Relaxed crystal structures

V3Rh2 (I4/mmm), relaxed in r2SCAN:
{"group": "I4/mmm", "cell": {"a": 2.945, "c": 15.566}, "sites": [["V", "2a", 0, 0, 0], ["V", "4e", 0, 0, 0.4039], ["Rh", "4e", 0, 0, 0.1859]]}

Dy2Rh6B (Fm-3m), relaxed in r2SCAN:
{"group": "Fm-3m", "cell": {"a": 8.147}, "sites": [["Dy", "8c", 0.25, 0.25, 0.25], ["Rh", "24e", 0.2576, 0, 0], ["B", "4a", 0, 0, 0]]}

NiRh2InB (P4/mmm), relaxed in r2SCAN:
{"group": "P4/mmm", "cell": {"a": 4.109, "c": 3.887}, "sites": [["In", "1a", 0, 0, 0], ["Ni", "1c", 0.5, 0.5, 0], ["Rh", "2e", 0, 0.5, 0.5], ["B", "1d", 0.5, 0.5, 0.5]]}

RhCu2 (P-3m1), relaxed in r2SCAN:
{"group": "P-3m1", "cell": {"a": 2.617, "c": 6.279}, "sites": [["Rh", "1a", 0, 0, 0], ["Cu", "2d", "1/3", "2/3", 0.3408]]}
